Relaxed structures: Pm-3m VRh3(100) on Pnma SrV2O6(001)

5 cells of VRh3(100) on 2 of SrV2O6(001), with [010] along [010]; the film is strained by +2.5% and −3.3% in the plane and +0.7% along its normal. The learned potential PET-MAD placed the film on the substrate, for up to three pairs of terminations. DFT then relaxed up to 6 Å on each side of the interface, with the rest of the substrate held and the rest of the film rigid, and the same atoms of each slab alone.

The interface (72 O, 60 Rh, 12 Sr and 44 V atoms), relaxed in r2SCAN+rVV10:
188
Lattice="3.6458 0 0 0 19.3261 0 0 0 46.08" pbc="T T F"
O 0.914 5.756 6.637
O 0.914 15.419 6.637
O 2.735 7.846 7.037
O 2.735 17.509 7.037
V 0.914 7.253 7.347
V 0.914 16.916 7.347
O 2.737 1.723 7.404
O 0.912 9.375 7.369
O 2.737 11.386 7.404
O 0.912 19.038 7.369
V 2.74 0.059 7.787
Sr 0.911 3.503 7.828
V 2.74 9.722 7.787
Sr 0.911 13.166 7.828
O 0.914 6.96 8.936
O 0.914 16.623 8.936
O 2.736 4.526 9.292
O 2.736 14.189 9.292
O 2.739 9.489 9.421
O 2.739 19.152 9.421
O 0.914 2.119 9.838
O 0.914 11.782 9.838
V 2.733 4.864 10.909
Sr 0.913 8.419 10.944
V 2.733 14.527 10.909
Sr 0.913 18.082 10.944
O 2.736 6.506 11.145
O 2.736 16.169 11.145
V 0.91 2.475 11.408
O 0.912 4.525 11.375
V 0.91 12.138 11.408
O 0.912 14.188 11.375
O 2.735 2.96 11.694
O 2.735 12.623 11.694
O 0.911 0.998 12.216
O 0.911 10.661 12.216
O 2.734 8.665 12.774
O 2.734 18.328 12.774
O 0.911 6.711 13.32
O 0.911 16.374 13.32
O 2.734 5.145 13.611
V 2.734 7.193 13.609
O 2.734 14.808 13.611
V 2.734 16.856 13.609
O 0.911 3.147 13.822
O 0.911 12.811 13.822
Sr 2.734 1.269 14.013
Sr 2.734 10.932 14.013
V 0.911 4.801 14.076
V 0.911 14.464 14.076
O 2.734 7.565 15.185
O 2.734 17.228 15.185
O 0.911 0.264 15.556
O 0.911 9.927 15.556
O 0.911 5.096 15.701
O 0.911 14.759 15.701
O 2.734 2.733 16.073
O 2.734 12.396 16.073
Sr 2.734 6.101 17.244
V 0.911 9.632 17.181
Sr 2.734 15.764 17.244
V 0.911 19.295 17.181
O 0.911 7.979 17.435
O 0.911 17.642 17.435
O 2.734 0.314 17.647
V 2.734 2.361 17.648
O 2.734 9.977 17.647
V 2.734 12.024 17.648
O 0.911 1.88 17.937
O 0.911 11.543 17.937
O 2.734 3.834 18.484
O 2.734 13.497 18.484
O 0.911 5.829 19.042
O 0.911 15.492 19.042
O 2.732 17.478 19.434
O 2.736 7.736 19.561
V 0.908 17.036 19.744
O 0.909 19.122 19.666
O 0.913 9.323 19.785
V 0.913 7.288 19.878
O 2.732 11.313 19.938
O 2.736 1.787 20.033
V 2.731 0.115 20.1
V 2.737 9.665 20.203
Sr 0.913 13.106 20.278
Sr 0.918 3.588 20.358
O 0.901 16.911 21.346
O 0.916 6.951 21.466
O 2.728 19.119 21.703
O 2.74 9.411 21.839
O 2.757 4.583 22.007
O 2.799 12.398 22.248
O 0.989 14.56 22.25
O 0.938 1.911 22.72
Sr 0.901 18.618 23.225
Sr 0.926 8.599 23.384
V 2.765 4.922 23.637
V 2.793 12.24 23.879
V 0.973 14.702 23.857
V 0.954 2.81 24.085
O 0.944 4.786 24.131
O 2.769 6.75 24.202
O 0.971 12.636 24.192
O 0.972 16.374 24.222
O 2.79 10.517 24.396
O 2.795 14.315 24.412
O 2.775 3.068 24.479
O 2.72 19.098 24.887
V 2.778 6.917 26.031
Rh 0.977 1.15 26.092
Rh 0.958 4.923 26.229
Rh 0.959 16.424 26.248
V 2.785 10.446 26.265
Rh 0.963 12.523 26.252
V 2.785 2.963 26.427
Rh 0.96 8.605 26.392
V 2.787 14.424 26.399
V 2.77 18.3 26.421
Rh 2.789 0.974 28.065
Rh 0.963 2.908 28.118
Rh 2.784 4.821 28.131
Rh 0.961 10.617 28.14
Rh 2.785 12.533 28.133
Rh 0.962 14.457 28.13
Rh 0.962 18.345 28.121
Rh 0.961 6.731 28.218
Rh 2.784 8.688 28.22
Rh 2.784 16.358 28.164
Rh 0.962 0.94 30.012
Rh 0.961 4.8 30.049
Rh 0.962 12.53 30.048
Rh 0.961 16.406 30.048
V 2.785 2.91 30.092
V 2.784 6.749 30.058
Rh 0.961 8.68 30.073
V 2.785 10.586 30.067
V 2.785 14.456 30.092
V 2.783 18.339 30.101
Rh 2.784 0.945 31.932
Rh 0.962 2.877 31.932
Rh 2.784 4.81 31.932
Rh 0.962 6.742 31.932
Rh 2.784 8.675 31.932
Rh 0.962 10.608 31.932
Rh 2.784 12.54 31.932
Rh 0.962 14.473 31.932
Rh 2.784 16.405 31.932
Rh 0.962 18.338 31.932
Rh 0.962 0.945 33.83
V 2.784 2.877 33.83
Rh 0.962 4.81 33.83
V 2.784 6.742 33.83
Rh 0.962 8.675 33.83
V 2.784 10.608 33.83
Rh 0.962 12.54 33.83
V 2.784 14.473 33.83
Rh 0.962 16.405 33.83
V 2.784 18.338 33.83
Rh 2.784 0.944 35.694
Rh 0.959 2.877 35.676
Rh 2.784 4.809 35.694
Rh 0.959 6.742 35.676
Rh 2.784 8.675 35.694
Rh 0.959 10.608 35.676
Rh 2.784 12.54 35.694
Rh 0.959 14.473 35.676
Rh 2.784 16.405 35.694
Rh 0.959 18.338 35.676
Rh 0.959 0.945 37.58
Rh 0.959 4.81 37.58
Rh 0.959 8.675 37.58
Rh 0.959 12.54 37.58
Rh 0.959 16.406 37.58
V 2.786 2.88 37.662
V 2.786 6.745 37.662
V 2.786 10.611 37.662
V 2.786 14.476 37.662
V 2.786 18.341 37.662
Rh 0.963 2.877 39.342
Rh 0.963 6.743 39.342
Rh 0.963 10.608 39.342
Rh 0.963 14.473 39.342
Rh 0.963 18.338 39.342
Rh 2.785 0.946 39.393
Rh 2.785 4.811 39.393
Rh 2.785 8.677 39.393
Rh 2.785 12.542 39.393
Rh 2.785 16.407 39.393

The strained slab of Pm-3m VRh3(100) alone (60 Rh and 20 V atoms), relaxed in r2SCAN+rVV10:
80
Lattice="3.6458 0 0 0 19.3261 0 0 0 26.88" pbc="T T F"
Rh 0.966 1.045 6.843
Rh 0.966 4.908 6.844
Rh 0.965 8.774 6.844
Rh 0.966 12.638 6.845
Rh 0.965 16.502 6.845
V 2.789 2.711 7.081
V 2.789 6.576 7.081
V 2.789 10.442 7.081
V 2.789 14.307 7.081
V 2.789 18.172 7.081
Rh 2.789 0.886 8.753
Rh 0.966 2.837 8.777
Rh 2.789 4.751 8.754
Rh 0.966 6.702 8.776
Rh 2.789 8.616 8.753
Rh 0.966 10.567 8.776
Rh 2.789 12.481 8.754
Rh 0.966 14.432 8.776
Rh 2.789 16.346 8.754
Rh 0.966 18.298 8.774
Rh 0.966 0.877 10.68
V 2.789 2.8 10.738
Rh 0.966 4.743 10.68
V 2.789 6.665 10.738
Rh 0.966 8.608 10.68
V 2.789 10.531 10.738
Rh 0.966 12.474 10.68
V 2.789 14.396 10.738
Rh 0.966 16.339 10.68
V 2.789 18.261 10.738
Rh 2.789 0.882 12.567
Rh 0.966 2.815 12.567
Rh 2.789 4.748 12.567
Rh 0.966 6.68 12.567
Rh 2.789 8.613 12.567
Rh 0.966 10.546 12.567
Rh 2.789 12.478 12.567
Rh 0.966 14.411 12.567
Rh 2.789 16.343 12.567
Rh 0.966 18.276 12.567
Rh 0.966 0.882 14.465
V 2.789 2.815 14.465
Rh 0.966 4.748 14.465
V 2.789 6.68 14.465
Rh 0.966 8.613 14.465
V 2.789 10.546 14.465
Rh 0.966 12.478 14.465
V 2.789 14.411 14.465
Rh 0.966 16.343 14.465
V 2.789 18.276 14.465
Rh 2.788 0.882 16.328
Rh 0.964 2.815 16.31
Rh 2.788 4.747 16.328
Rh 0.964 6.68 16.31
Rh 2.788 8.613 16.328
Rh 0.964 10.546 16.31
Rh 2.788 12.478 16.328
Rh 0.964 14.411 16.31
Rh 2.788 16.343 16.328
Rh 0.964 18.276 16.31
Rh 0.963 0.882 18.214
Rh 0.963 4.748 18.214
Rh 0.963 8.613 18.214
Rh 0.963 12.478 18.214
Rh 0.963 16.343 18.214
V 2.791 2.818 18.297
V 2.791 6.683 18.297
V 2.791 10.549 18.297
V 2.791 14.414 18.297
V 2.791 18.279 18.297
Rh 2.789 0.884 20.028
Rh 0.968 2.815 19.977
Rh 2.789 4.749 20.028
Rh 0.968 6.681 19.977
Rh 2.789 8.614 20.028
Rh 0.968 10.546 19.977
Rh 2.789 12.48 20.028
Rh 0.968 14.411 19.977
Rh 2.789 16.345 20.028
Rh 0.968 18.276 19.977

The interface (72 O, 60 Rh, 12 Sr and 44 V atoms), relaxed in r2SCAN+rVV10:
188
Lattice="3.6458 0 0 0 19.3261 0 0 0 46.08" pbc="T T F"
O 0.914 5.756 6.548
O 0.914 15.419 6.548
O 2.735 7.846 6.947
O 2.735 17.509 6.947
O 2.737 1.723 7.315
V 0.914 7.253 7.257
O 0.912 9.375 7.28
O 2.737 11.386 7.315
V 0.914 16.916 7.257
O 0.912 19.038 7.28
V 2.74 0.059 7.698
Sr 0.911 3.503 7.738
V 2.74 9.722 7.698
Sr 0.911 13.166 7.738
O 0.914 6.96 8.846
O 0.914 16.623 8.846
O 2.736 4.526 9.203
O 2.736 14.189 9.203
O 2.739 9.489 9.331
O 2.739 19.152 9.331
O 0.914 2.119 9.749
O 0.914 11.782 9.749
V 2.733 4.864 10.82
V 2.733 14.527 10.82
Sr 0.913 8.419 10.854
Sr 0.913 18.082 10.854
O 2.736 6.506 11.056
O 2.736 16.169 11.056
V 0.91 2.475 11.318
O 0.912 4.525 11.286
V 0.91 12.138 11.318
O 0.912 14.188 11.286
O 2.735 2.96 11.604
O 2.735 12.623 11.604
O 0.911 0.998 12.126
O 0.911 10.661 12.126
O 2.734 8.665 12.684
O 2.734 18.328 12.684
O 0.911 6.711 13.23
O 0.911 16.374 13.23
O 2.734 5.145 13.521
V 2.734 7.193 13.519
O 2.734 14.808 13.521
V 2.734 16.856 13.519
O 0.911 3.147 13.732
O 0.911 12.811 13.732
Sr 2.734 1.269 13.923
Sr 2.734 10.932 13.923
V 0.911 4.801 13.987
V 0.911 14.464 13.987
O 2.734 7.565 15.095
O 2.734 17.228 15.095
O 0.911 0.264 15.466
O 0.911 9.927 15.466
O 0.911 5.096 15.611
O 0.911 14.759 15.611
O 2.734 2.733 15.983
O 2.734 12.396 15.983
V 0.911 9.632 17.091
V 0.911 19.295 17.091
Sr 2.734 6.101 17.155
Sr 2.734 15.764 17.155
O 0.911 7.979 17.345
O 0.911 17.642 17.345
O 2.734 0.314 17.557
V 2.734 2.361 17.559
O 2.734 9.977 17.557
V 2.734 12.024 17.559
O 0.911 1.88 17.848
O 0.911 11.543 17.848
O 2.734 3.834 18.394
O 2.734 13.497 18.394
O 0.911 5.829 18.952
O 0.911 15.492 18.952
O 2.765 7.769 19.478
O 2.706 17.432 19.478
O 0.947 9.354 19.74
O 0.879 19.016 19.741
V 0.946 7.308 19.768
V 0.879 16.971 19.769
O 2.761 1.696 19.982
O 2.713 11.362 19.984
V 2.684 0.042 20.205
Sr 0.947 3.585 20.176
V 2.789 9.708 20.203
Sr 0.881 13.249 20.174
O 0.993 6.95 21.345
O 0.833 16.621 21.349
O 2.848 9.377 21.817
O 2.627 19.037 21.819
O 3.173 4.65 22.024
O 2.306 14.355 22.014
O 1.382 2.291 22.224
O 0.47 11.997 22.237
Sr 1.246 8.339 23.358
Sr 0.568 17.995 23.375
V 3.281 4.875 23.647
V 2.206 14.539 23.637
V 1.522 2.363 23.822
V 0.328 12.028 23.845
O 1.484 4.48 24.13
O 3.284 6.563 24.063
O 0.357 14.16 24.131
O 2.199 16.233 24.107
O 3.338 2.837 24.219
O 2.164 12.518 24.213
O 1.616 0.712 24.341
O 0.212 10.377 24.309
Rh 1.879 16.25 26.239
Rh 1.81 4.63 26.288
Rh 3.626 6.595 26.273
Rh 1.88 12.36 26.331
Rh 0.073 14.292 26.337
Rh 1.83 0.739 26.358
Rh 3.626 2.688 26.377
Rh 1.854 8.496 26.426
Rh 0.055 10.396 26.378
Rh 0.021 18.164 26.489
V 1.824 6.549 28.004
V 1.886 14.286 28.05
V 1.809 2.727 28.078
V 1.861 10.433 28.069
V 1.846 18.139 28.107
Rh 0.008 0.816 28.197
Rh 3.625 4.646 28.163
Rh 0.033 8.483 28.202
Rh 0.074 12.365 28.183
Rh 0.06 16.173 28.15
Rh 1.845 0.766 30.076
Rh 0.02 2.709 30.087
Rh 1.835 4.637 30.057
Rh 0.021 6.558 30.069
Rh 1.852 8.495 30.073
Rh 0.037 10.434 30.075
Rh 1.865 12.364 30.067
Rh 0.037 14.294 30.08
Rh 1.86 16.227 30.055
Rh 0.03 18.157 30.065
Rh 0.028 0.767 31.929
V 1.851 2.699 31.929
Rh 0.028 4.632 31.929
V 1.851 6.564 31.929
Rh 0.028 8.497 31.929
V 1.851 10.43 31.929
Rh 0.028 12.362 31.929
V 1.851 14.295 31.929
Rh 0.028 16.228 31.929
V 1.851 18.16 31.929
Rh 1.851 0.767 33.827
Rh 0.028 2.699 33.827
Rh 1.851 4.632 33.827
Rh 0.028 6.564 33.827
Rh 1.851 8.497 33.827
Rh 0.028 10.43 33.827
Rh 1.851 12.362 33.827
Rh 0.028 14.295 33.827
Rh 1.851 16.228 33.827
Rh 0.028 18.16 33.827
V 1.852 2.699 35.641
V 1.852 6.564 35.641
V 1.852 10.429 35.641
V 1.852 14.294 35.641
V 1.852 18.16 35.641
Rh 0.026 0.766 35.72
Rh 0.026 4.631 35.72
Rh 0.026 8.497 35.72
Rh 0.026 12.362 35.72
Rh 0.026 16.227 35.72
Rh 1.849 0.764 37.642
Rh 0.026 2.698 37.612
Rh 1.849 4.629 37.642
Rh 0.026 6.563 37.612
Rh 1.849 8.495 37.642
Rh 0.026 10.428 37.612
Rh 1.849 12.36 37.642
Rh 0.026 14.294 37.612
Rh 1.849 16.225 37.642
Rh 0.026 18.159 37.612
V 1.858 2.699 39.329
V 1.858 6.564 39.329
V 1.858 10.429 39.329
V 1.858 14.294 39.329
V 1.858 18.16 39.329
Rh 0.022 0.765 39.534
Rh 0.022 4.63 39.534
Rh 0.022 8.496 39.534
Rh 0.022 12.361 39.534
Rh 0.022 16.226 39.534

The strained slab of Pm-3m VRh3(100) alone (60 Rh and 20 V atoms), relaxed in r2SCAN+rVV10:
80
Lattice="3.6458 0 0 0 19.3261 0 0 0 26.88" pbc="T T F"
Rh 1.854 0.77 6.848
Rh 1.854 4.635 6.848
Rh 1.854 8.5 6.848
Rh 1.854 12.365 6.848
Rh 1.854 16.231 6.848
Rh 0.032 2.702 6.884
Rh 0.032 6.568 6.884
Rh 0.032 10.433 6.884
Rh 0.032 14.298 6.884
Rh 0.032 18.163 6.884
V 1.855 2.702 8.526
V 1.855 6.567 8.526
V 1.855 10.432 8.526
V 1.855 14.298 8.526
V 1.855 18.163 8.526
Rh 0.031 0.77 8.678
Rh 0.031 4.635 8.678
Rh 0.031 8.5 8.678
Rh 0.031 12.366 8.678
Rh 0.031 16.231 8.678
Rh 1.854 0.77 10.553
Rh 0.031 2.703 10.563
Rh 1.854 4.635 10.553
Rh 0.031 6.568 10.563
Rh 1.854 8.5 10.553
Rh 0.031 10.433 10.563
Rh 1.854 12.366 10.553
Rh 0.031 14.298 10.563
Rh 1.854 16.231 10.553
Rh 0.031 18.163 10.563
Rh 0.031 0.77 12.418
V 1.854 2.703 12.418
Rh 0.031 4.635 12.418
V 1.854 6.568 12.418
Rh 0.031 8.5 12.418
V 1.854 10.433 12.418
Rh 0.031 12.366 12.418
V 1.854 14.298 12.418
Rh 0.031 16.231 12.418
V 1.854 18.163 12.418
Rh 1.854 0.77 14.316
Rh 0.031 2.703 14.316
Rh 1.854 4.635 14.316
Rh 0.031 6.568 14.316
Rh 1.854 8.5 14.316
Rh 0.031 10.433 14.316
Rh 1.854 12.366 14.316
Rh 0.031 14.298 14.316
Rh 1.854 16.231 14.316
Rh 0.031 18.163 14.316
V 1.855 2.702 16.131
V 1.855 6.567 16.131
V 1.855 10.432 16.131
V 1.855 14.298 16.131
V 1.855 18.163 16.131
Rh 0.029 0.769 16.21
Rh 0.029 4.635 16.21
Rh 0.029 8.5 16.21
Rh 0.029 12.365 16.21
Rh 0.029 16.23 16.21
Rh 1.853 0.767 18.132
Rh 0.029 2.701 18.102
Rh 1.853 4.632 18.132
Rh 0.029 6.566 18.102
Rh 1.853 8.498 18.132
Rh 0.029 10.432 18.102
Rh 1.853 12.363 18.132
Rh 0.029 14.297 18.102
Rh 1.853 16.228 18.132
Rh 0.029 18.162 18.102
V 1.862 2.702 19.818
V 1.862 6.567 19.818
V 1.862 10.432 19.818
V 1.862 14.298 19.818
V 1.862 18.163 19.818
Rh 0.026 0.768 20.024
Rh 0.026 4.634 20.024
Rh 0.026 8.499 20.024
Rh 0.026 12.364 20.024
Rh 0.026 16.229 20.024
